Relaxed crystal structures

ZnTeO4 (P21/c), relaxed in HSE06:
{"group": "P2_1/c", "cell": {"a": 5.652, "b": 4.722, "c": 5.533, "beta": 113.2}, "sites": [["Te", "2a", 0, 0, 0], ["Zn", "2d", 0.5, 0, 0.5], ["O", "4e", 0.1382, 0.2791, 0.8261], ["O", "4e", 0.6792, 0.3292, 0.3642]]}

CuZnScO3 (R3m), relaxed in HSE06:
{"group": "R3m", "cell": {"a": 3.23, "c": 24.906}, "sites": [["Cu", "3a", 0, 0, 0], ["Sc", "3a", 0, 0, 0.7805], ["Zn", "3a", 0, 0, 0.5675], ["O", "3a", 0, 0, 0.0735], ["O", "3a", 0, 0, 0.4884], ["O", "3a", 0, 0, 0.9258]]}

CuZnRhO3 (R3m), relaxed in HSE06:
{"group": "R3m", "cell": {"a": 3.143, "c": 24.793}, "sites": [["Cu", "3a", 0, 0, 0], ["Rh", "3a", 0, 0, 0.7793], ["Zn", "3a", 0, 0, 0.5643], ["O", "3a", 0, 0, 0.0742], ["O", "3a", 0, 0, 0.485], ["O", "3a", 0, 0, 0.9254]]}

Cu2ZnGeO4 (I-42d), relaxed in HSE06:
{"group": "I-42d", "cell": {"a": 4.465, "c": 22.55}, "sites": [["Zn", "4a", 0, 0, 0], ["Ge", "4b", 0, 0, 0.5], ["Cu", "8d", 0.2847, 0.25, 0.125], ["O", "16e", 0.2705, 0.2699, 0.0437]]}

ZnAu2GeO4 (I-42d), relaxed in HSE06:
{"group": "I-42d", "cell": {"a": 4.502, "c": 23.975}, "sites": [["Zn", "4a", 0, 0, 0], ["Ge", "4b", 0, 0, 0.5], ["Au", "8d", 0.2702, 0.25, 0.125], ["O", "16e", 0.2663, 0.2725, 0.0402]]}

Cu2ZnSiO4 (I-42d), relaxed in HSE06:
{"group": "I-42d", "cell": {"a": 4.36, "c": 22.111}, "sites": [["Zn", "4a", 0, 0, 0], ["Si", "4b", 0, 0, 0.5], ["Cu", "8d", 0.2891, 0.25, 0.125], ["O", "16e", 0.2821, 0.283, 0.0422]]}

ZnPdO2 (P42/mmc), relaxed in HSE06:
{"group": "P4_2/mmc", "cell": {"a": 3.147, "c": 9.875}, "sites": [["Zn", "2e", 0, 0, 0.25], ["Pd", "2b", 0.5, 0.5, 0], ["O", "4i", 0, 0.5, 0.1326]]}

Zn2PdO3 (P42/mmc), relaxed in HSE06:
{"group": "P4_2/mmc", "cell": {"a": 3.167, "c": 14.512}, "sites": [["Pd", "2c", 0, 0.5, 0], ["Zn", "4i", 0, 0.5, 0.3311], ["O", "4h", 0.5, 0.5, 0.0897], ["O", "2e", 0, 0, 0.25]]}

Cu2ZnGeO4 (Pc), relaxed in HSE06:
{"group": "Pn", "cell": {"a": 6.563, "b": 5.545, "c": 5.319, "beta": 91.19}, "sites": [["Ge", "2a", 0.125, 0.832, 0], ["Zn", "2a", 0.3773, 0.3227, -0.0084], ["Cu", "2a", 0.128, 0.2315, 0.4621], ["Cu", "2a", 0.3762, 0.6846, 0.5073], ["O", "2a", 0.1134, 0.8178, 0.3283], ["O", "2a", 0.1386, 0.1296, 0.8903], ["O", "2a", 0.9088, 0.6904, 0.8641], ["O", "2a", 0.3409, 0.6672, 0.9022]]}

Cu2ZnGeO4 (P2/c), relaxed in HSE06:
{"group": "P2/c", "cell": {"a": 5.966, "b": 6.108, "c": 5.1, "beta": 106.5}, "sites": [["Ge", "2e", 0, 0.1254, 0.25], ["Zn", "2e", 0, 0.6172, 0.25], ["Cu", "2f", 0.5, 0.8916, 0.25], ["Cu", "2f", 0.5, 0.3458, 0.25], ["O", "4g", 0.1734, 0.1038, 0.628], ["O", "4g", 0.1789, 0.6525, 0.6602]]}
